Relaxed surfaces of NiRh3 (Pm-3m)

Miller indices refer to the conventional cell with roughly a = 3.7 Å. A slab's termination, or an adsorbate's site, needn't be the most stable one. Unless it was free, the lattice is the bulk crystal's, which may come from another functional.

A (111) slab (4 Ni and 12 Rh atoms, net moment 9.4 μB), relaxed in RPBE:
16
Lattice="5.3764 0 0 2.6882 4.6561 0 0 0 20.9248" pbc="T T F"
Rh 4.043 2.334 7.207
Rh 6.71 2.334 7.207
Rh 5.376 4.644 7.207
Ni 0 0 7.257
Rh 1.349 0.779 9.38
Rh 4.027 0.779 9.38
Rh 2.688 3.098 9.38
Ni 5.376 3.104 9.365
Rh 5.376 1.558 11.545
Rh 4.037 3.877 11.545
Rh 6.716 3.877 11.545
Ni 2.688 1.552 11.56
Ni 0 0 13.668
Rh 2.688 0.012 13.718
Rh 1.355 2.322 13.718
Rh 4.022 2.322 13.718

A (111) slab with N added as an adsorbate (1 N, 4 Ni and 12 Rh atoms, net moment 7.5 μB), relaxed in RPBE with the first 8 atoms held:
17
Lattice="5.3764 0 0 2.6882 4.6561 0 0 0 20.9248" pbc="T T F"
Ni 0 0 6.007
Rh 4.043 2.334 5.957
Rh 6.71 2.334 5.957
Rh 5.376 4.644 5.957
Rh 1.349 0.779 8.13
Rh 4.027 0.779 8.13
Rh 2.688 3.098 8.13
Ni 5.376 3.104 8.115
Ni 2.688 1.552 10.274
Rh 5.376 1.553 10.296
Rh 4.033 3.88 10.296
Rh 6.72 3.88 10.296
Ni 0 0 12.385
Rh 4.058 2.343 12.548
Rh 6.695 2.343 12.549
Rh 5.376 4.627 12.549
N 2.688 1.552 13.592

A (111) slab with N added as an adsorbate (1 N, 4 Ni and 12 Rh atoms, net moment 7.2 μB), relaxed in RPBE with the first 8 atoms held:
17
Lattice="5.3764 0 0 2.6882 4.6561 0 0 0 20.9248" pbc="T T F"
Ni 0 0 6.007
Rh 4.043 2.334 5.957
Rh 6.71 2.334 5.957
Rh 5.376 4.644 5.957
Rh 1.349 0.779 8.13
Rh 4.027 0.779 8.13
Rh 2.688 3.098 8.13
Ni 5.376 3.104 8.115
Ni 2.688 1.552 10.309
Rh 5.376 1.557 10.276
Rh 4.037 3.877 10.276
Rh 6.716 3.877 10.276
Ni 0 0 12.389
Rh 2.688 0.026 12.569
Rh 1.366 2.315 12.569
Rh 4.01 2.315 12.569
N 5.376 3.104 13.656

A (111) slab with O added as an adsorbate (4 Ni, 1 O and 12 Rh atoms, net moment 7.4 μB), relaxed in RPBE with the first 8 atoms held:
17
Lattice="5.3764 0 0 2.6882 4.6561 0 0 0 20.9248" pbc="T T F"
Ni 0 0 6.007
Rh 4.043 2.334 5.957
Rh 6.71 2.334 5.957
Rh 5.376 4.644 5.957
Rh 1.349 0.779 8.13
Rh 4.027 0.779 8.13
Rh 2.688 3.098 8.13
Ni 5.376 3.104 8.115
Ni 2.688 1.552 10.321
Rh 5.376 1.556 10.277
Rh 4.036 3.878 10.277
Rh 6.717 3.878 10.277
Ni 0 0 12.397
Rh 2.688 0.042 12.534
Rh 1.381 2.307 12.534
Rh 3.996 2.307 12.534
O 5.376 3.104 13.747

A (111) slab with O added as an adsorbate (4 Ni, 1 O and 12 Rh atoms, net moment 7.8 μB), relaxed in RPBE with the first 8 atoms held:
17
Lattice="5.3764 0 0 2.6882 4.6561 0 0 0 20.9248" pbc="T T F"
Ni 0 0 6.007
Rh 4.043 2.334 5.957
Rh 6.71 2.334 5.957
Rh 5.376 4.644 5.957
Rh 1.349 0.779 8.13
Rh 4.027 0.779 8.13
Rh 2.688 3.098 8.13
Ni 5.376 3.104 8.115
Ni 2.688 1.552 10.281
Rh 5.376 1.554 10.296
Rh 4.034 3.879 10.296
Rh 6.719 3.879 10.296
Ni 0 0 12.38
Rh 4.066 2.347 12.543
Rh 6.687 2.347 12.543
Rh 5.377 4.617 12.543
O 2.688 1.552 13.731
